Relaxed structures from a DFT study of these cases:
- In in place of one Si atom in the top plane of the Si-terminated TaSi2(10-12) surface
- In in place of one Si atom 0.4 Å below the Si-terminated TaSi2(10-12) surface
- In in place of one Si atom 1.9 Å below the Si-terminated TaSi2(10-12) surface
- In in place of one Si atom 4.2 Å below the Si-terminated TaSi2(10-12) surface

They can include metastable forms, forms that only their symmetry keeps from distorting, and reference structures, such as a clean host or a free molecule. Many lattices were held, and may come from another functional. Learned potentials proposed many of the starting structures, and made any amorphous part.

A slab (1 In, 51 Si and 24 Ta atoms), relaxed in rev-vdW-DF2 with the first 24 atoms held:
76
Lattice="9.6002 0 0 0 10.607 0 0 0 23.9" pbc="T T F"
Si 1.147 6.573 5.538
Si 5.947 6.573 5.538
Si 3.547 10.157 5.5
Si 8.347 10.157 5.5
Si 2.4 2.47 5.988
Si 7.2 2.47 5.988
Si 3.654 5.536 6.361
Si 8.454 5.536 6.361
Ta 1.2 9.047 6.38
Ta 6 9.047 6.38
Ta 0 1.433 6.81
Ta 4.8 1.433 6.81
Ta 1.2 4.425 7.24
Ta 6 4.425 7.24
Si 3.654 7.937 7.259
Si 8.454 7.937 7.259
Si 2.4 0.395 7.632
Si 7.2 0.395 7.632
Si 3.547 3.315 8.12
Si 8.347 3.315 8.12
Si 1.147 6.899 8.082
Si 5.947 6.899 8.082
Si 0 9.819 8.569
Si 4.8 9.819 8.569
Si 1.251 2.264 8.932
Si 6.051 2.264 8.931
Ta 3.585 5.786 8.979
Ta 8.388 5.786 8.975
Ta 2.388 8.768 9.409
Ta 7.188 8.769 9.41
Ta 3.597 1.164 9.823
Ta 8.398 1.164 9.831
Si 1.24 4.669 9.829
Si 6.042 4.67 9.828
Si 4.788 7.747 10.216
Si 9.59 7.748 10.22
Si 1.134 0.052 10.718
Si 5.937 0.054 10.717
Si 3.543 3.653 10.707
Si 8.349 3.653 10.693
Si 2.381 6.56 11.166
Si 7.183 6.569 11.157
Ta 1.207 2.539 11.548
Ta 6.005 2.539 11.548
Si 3.645 9.638 11.547
Si 8.447 9.644 11.548
Ta 0.002 5.556 11.985
Ta 4.799 5.568 11.975
Si 3.671 1.434 12.418
Si 8.474 1.452 12.44
Ta 1.176 8.509 12.416
Ta 5.974 8.519 12.404
Si 2.369 4.497 12.846
Si 7.178 4.51 12.782
Si 1.157 0.352 13.342
Si 5.963 0.363 13.348
Si 3.523 7.419 13.278
Si 8.327 7.424 13.271
Si 0 3.307 13.795
Si 4.802 3.28 13.794
Ta 3.569 9.89 14.118
Ta 8.355 9.889 14.119
Si 1.186 6.403 14.321
Si 5.988 6.435 14.314
Ta 2.421 2.255 14.482
Ta 7.198 2.315 14.492
Ta 3.643 5.27 14.925
Ta 8.349 5.277 14.916
Si 1.185 8.904 15.043
Si 5.988 8.912 15.04
Si 0.071 1.282 15.34
Si 4.87 1.287 15.35
Si 5.968 4.344 15.719
Si 3.861 7.696 15.681
Si 8.619 7.701 15.671
In 1.113 4.242 16.284

A slab (1 In, 51 Si and 24 Ta atoms), relaxed in rev-vdW-DF2 with the first 24 atoms held:
76
Lattice="9.6002 0 0 0 10.607 0 0 0 23.9" pbc="T T F"
Si 1.147 6.573 5.538
Si 5.947 6.573 5.538
Si 3.547 10.157 5.5
Si 8.347 10.157 5.5
Si 2.4 2.47 5.988
Si 7.2 2.47 5.988
Si 3.654 5.536 6.361
Si 8.454 5.536 6.361
Ta 1.2 9.047 6.38
Ta 6 9.047 6.38
Ta 0 1.433 6.81
Ta 4.8 1.433 6.81
Ta 1.2 4.425 7.24
Ta 6 4.425 7.24
Si 3.654 7.937 7.259
Si 8.454 7.937 7.259
Si 2.4 0.395 7.632
Si 7.2 0.395 7.632
Si 3.547 3.315 8.12
Si 8.347 3.315 8.12
Si 1.147 6.899 8.082
Si 5.947 6.899 8.082
Si 0 9.819 8.569
Si 4.8 9.819 8.569
Si 1.248 2.26 8.933
Si 6.051 2.26 8.931
Ta 3.586 5.789 8.978
Ta 8.387 5.785 8.973
Ta 2.386 8.769 9.41
Ta 7.187 8.77 9.407
Ta 3.594 1.16 9.823
Ta 8.397 1.162 9.843
Si 1.24 4.664 9.828
Si 6.042 4.667 9.825
Si 9.585 7.749 10.214
Si 4.788 7.751 10.215
Si 1.135 0.05 10.74
Si 5.934 0.052 10.719
Si 3.549 3.65 10.691
Si 8.345 3.649 10.695
Si 2.375 6.573 11.152
Si 7.184 6.568 11.153
Ta 1.209 2.538 11.549
Ta 6.007 2.534 11.548
Si 8.442 9.628 11.548
Si 3.639 9.636 11.55
Ta 4.799 5.57 11.965
Ta 9.599 5.552 11.983
Si 3.655 1.428 12.411
Ta 1.171 8.514 12.402
Ta 5.977 8.516 12.41
Si 8.472 1.416 12.474
Si 2.381 4.522 12.784
Si 7.169 4.52 12.783
Si 5.946 0.356 13.348
Si 3.517 7.417 13.271
Si 8.321 7.399 13.277
Si 1.131 0.359 13.431
Si 4.784 3.293 13.778
Si 9.594 3.297 13.753
Ta 8.322 9.845 14.105
Ta 3.551 9.88 14.123
Si 1.175 6.428 14.322
Si 5.972 6.427 14.301
Ta 2.442 2.333 14.467
Ta 7.14 2.334 14.472
Ta 8.385 5.237 14.931
Ta 3.586 5.264 14.919
Si 1.165 8.924 15.035
Si 5.974 8.898 15.052
Si 4.836 1.3 15.334
Si 1.166 4.292 15.716
Si 5.94 4.361 15.712
Si 3.849 7.69 15.677
Si 8.628 7.676 15.68
In 0.021 1.36 15.91

A slab (1 In, 51 Si and 24 Ta atoms), relaxed in rev-vdW-DF2 with the first 24 atoms held:
76
Lattice="9.6002 0 0 0 10.607 0 0 0 23.9" pbc="T T F"
Si 1.147 6.573 5.538
Si 5.947 6.573 5.538
Si 3.547 10.157 5.5
Si 8.347 10.157 5.5
Si 2.4 2.47 5.988
Si 7.2 2.47 5.988
Si 3.654 5.536 6.361
Si 8.454 5.536 6.361
Ta 1.2 9.047 6.38
Ta 6 9.047 6.38
Ta 0 1.433 6.81
Ta 4.8 1.433 6.81
Ta 1.2 4.425 7.24
Ta 6 4.425 7.24
Si 3.654 7.937 7.259
Si 8.454 7.937 7.259
Si 2.4 0.395 7.632
Si 7.2 0.395 7.632
Si 3.547 3.315 8.12
Si 8.347 3.315 8.12
Si 1.147 6.899 8.082
Si 5.947 6.899 8.082
Si 0 9.819 8.569
Si 4.8 9.819 8.569
Si 1.253 2.265 8.915
Si 6.053 2.267 8.936
Ta 3.594 5.786 8.977
Ta 8.388 5.786 8.982
Ta 2.389 8.766 9.41
Ta 7.186 8.772 9.409
Ta 3.59 1.163 9.831
Ta 8.396 1.16 9.829
Si 1.243 4.671 9.828
Si 6.051 4.671 9.837
Si 4.79 7.748 10.215
Si 9.589 7.747 10.217
Si 1.123 0.037 10.71
Si 5.927 0.051 10.72
Si 8.362 3.649 10.722
Si 3.555 3.656 10.697
Si 2.382 6.573 11.157
Si 7.181 6.573 11.165
Ta 1.237 2.505 11.493
Si 3.642 9.639 11.548
Ta 6.002 2.547 11.565
Si 8.437 9.625 11.56
Ta 4.801 5.574 11.973
Ta 9.597 5.613 11.953
Si 3.66 1.441 12.438
Si 8.406 1.394 12.421
Ta 1.171 8.517 12.423
Ta 5.961 8.511 12.414
Si 2.38 4.506 12.79
Si 7.178 4.531 12.848
Si 5.93 0.34 13.347
Si 1.173 0.395 13.294
Si 3.502 7.411 13.288
Si 8.298 7.415 13.326
Si 4.794 3.283 13.81
In 0.006 3.299 13.869
Ta 3.551 9.874 14.124
Ta 8.355 9.899 14.135
Si 1.146 6.419 14.302
Si 5.962 6.448 14.331
Ta 7.102 2.256 14.516
Ta 2.482 2.266 14.57
Ta 3.583 5.258 14.939
Ta 8.337 5.364 15.05
Si 5.981 8.926 15.055
Si 1.181 8.973 15.067
Si 4.849 1.262 15.375
Si 0.287 0.98 15.468
Si 5.942 4.359 15.729
Si 3.861 7.693 15.683
Si 8.709 7.759 15.732
Si 1.218 4.531 15.902

A slab (1 In, 51 Si and 24 Ta atoms), relaxed in rev-vdW-DF2 with the first 24 atoms held:
76
Lattice="9.6002 0 0 0 10.607 0 0 0 23.9" pbc="T T F"
Si 1.147 6.573 5.538
Si 5.947 6.573 5.538
Si 3.547 10.157 5.5
Si 8.347 10.157 5.5
Si 2.4 2.47 5.988
Si 7.2 2.47 5.988
Si 3.654 5.536 6.361
Si 8.454 5.536 6.361
Ta 1.2 9.047 6.38
Ta 6 9.047 6.38
Ta 0 1.433 6.81
Ta 4.8 1.433 6.81
Ta 1.2 4.425 7.24
Ta 6 4.425 7.24
Si 3.654 7.937 7.259
Si 8.454 7.937 7.259
Si 2.4 0.395 7.632
Si 7.2 0.395 7.632
Si 3.547 3.315 8.12
Si 8.347 3.315 8.12
Si 1.147 6.899 8.082
Si 5.947 6.899 8.082
Si 0 9.819 8.569
Si 4.8 9.819 8.569
Si 1.245 2.267 8.942
Si 6.051 2.267 8.927
Ta 3.6 5.784 8.975
Ta 8.391 5.784 8.979
Ta 2.391 8.773 9.417
Ta 7.187 8.773 9.407
Ta 3.593 1.167 9.828
Ta 8.392 1.156 9.826
Si 1.255 4.679 9.821
Si 6.043 4.669 9.831
Si 4.786 7.751 10.217
Si 9.59 7.753 10.223
Si 1.133 0.065 10.696
Si 5.934 0.053 10.718
Si 8.392 3.631 10.709
Si 3.539 3.661 10.704
Si 2.394 6.576 11.161
Si 7.175 6.563 11.152
Ta 1.22 2.527 11.55
Ta 5.998 2.543 11.542
Si 3.657 9.65 11.558
Si 8.439 9.661 11.551
Ta 0.002 5.598 11.928
Ta 4.799 5.561 11.99
Si 3.67 1.446 12.433
Si 8.469 1.48 12.435
Ta 1.185 8.531 12.427
Ta 5.984 8.514 12.402
Si 7.279 4.442 12.773
Si 2.298 4.5 12.832
Si 1.174 0.404 13.243
Si 3.53 7.436 13.291
Si 8.327 7.397 13.265
Si 5.988 0.362 13.356
Si 4.802 3.289 13.791
Ta 3.566 9.897 14.141
Ta 8.357 9.851 14.106
Si 1.177 6.428 14.232
Si 6.05 6.437 14.272
Ta 2.338 2.342 14.473
Ta 7.209 2.33 14.51
Ta 8.451 5.17 14.904
Ta 3.655 5.288 14.914
Si 6.034 8.901 15.06
Si 1.159 9.023 15.111
Si 4.83 1.326 15.319
Si 0.181 1.006 15.354
Si 5.993 4.413 15.693
Si 1.33 4.494 15.691
Si 8.793 7.618 15.67
Si 3.948 7.718 15.692
In 9.071 2.996 17.034

A slab (1 In, 51 Si and 24 Ta atoms), relaxed in rev-vdW-DF2 with the first 24 atoms held:
76
Lattice="9.6002 0 0 0 10.607 0 0 0 23.9" pbc="T T F"
Si 1.147 6.573 5.538
Si 5.947 6.573 5.538
Si 3.547 10.157 5.5
Si 8.347 10.157 5.5
Si 2.4 2.47 5.988
Si 7.2 2.47 5.988
Si 3.654 5.536 6.361
Si 8.454 5.536 6.361
Ta 1.2 9.047 6.38
Ta 6 9.047 6.38
Ta 0 1.433 6.81
Ta 4.8 1.433 6.81
Ta 1.2 4.425 7.24
Ta 6 4.425 7.24
Si 3.654 7.937 7.259
Si 8.454 7.937 7.259
Si 2.4 0.395 7.632
Si 7.2 0.395 7.632
Si 3.547 3.315 8.12
Si 8.347 3.315 8.12
Si 1.147 6.899 8.082
Si 5.947 6.899 8.082
Si 0 9.819 8.569
Si 4.8 9.819 8.569
Si 1.256 2.271 8.936
Si 6.052 2.271 8.937
Ta 3.588 5.783 8.975
Ta 8.387 5.788 8.977
Ta 7.158 8.751 9.331
Ta 2.394 8.772 9.407
Ta 3.598 1.165 9.833
Ta 8.401 1.219 9.809
Si 1.242 4.672 9.837
Si 6.049 4.676 9.838
Si 0.033 7.711 10.207
Si 4.794 7.745 10.221
Si 5.92 0.042 10.716
Si 1.181 0.075 10.714
Si 3.555 3.652 10.705
Si 8.351 3.678 10.708
Si 2.395 6.552 11.157
Si 7.188 6.598 11.17
Ta 1.216 2.548 11.57
Ta 6.01 2.538 11.559
Si 3.644 9.638 11.554
In 8.393 9.628 11.635
Ta 0.005 5.576 12
Ta 4.812 5.559 11.992
Si 3.669 1.433 12.446
Ta 1.249 8.48 12.447
Si 8.463 1.543 12.453
Ta 5.888 8.472 12.48
Si 2.384 4.518 12.803
Si 7.184 4.522 12.813
Si 3.51 7.383 13.314
Si 1.157 0.34 13.38
Si 5.996 0.335 13.381
Si 8.308 7.414 13.362
Si 0.01 3.29 13.835
Si 4.806 3.276 13.81
Ta 3.561 9.861 14.126
Si 1.18 6.423 14.341
Si 5.983 6.416 14.346
Ta 8.364 9.889 14.367
Ta 2.4 2.313 14.504
Ta 7.189 2.319 14.528
Ta 3.597 5.239 14.945
Ta 8.401 5.242 14.963
Si 1.22 8.888 15.088
Si 5.963 8.917 15.127
Si 4.855 1.254 15.343
Si 0.083 1.289 15.386
Si 5.961 4.341 15.74
Si 1.186 4.351 15.744
Si 3.878 7.679 15.713
Si 8.664 7.65 15.766
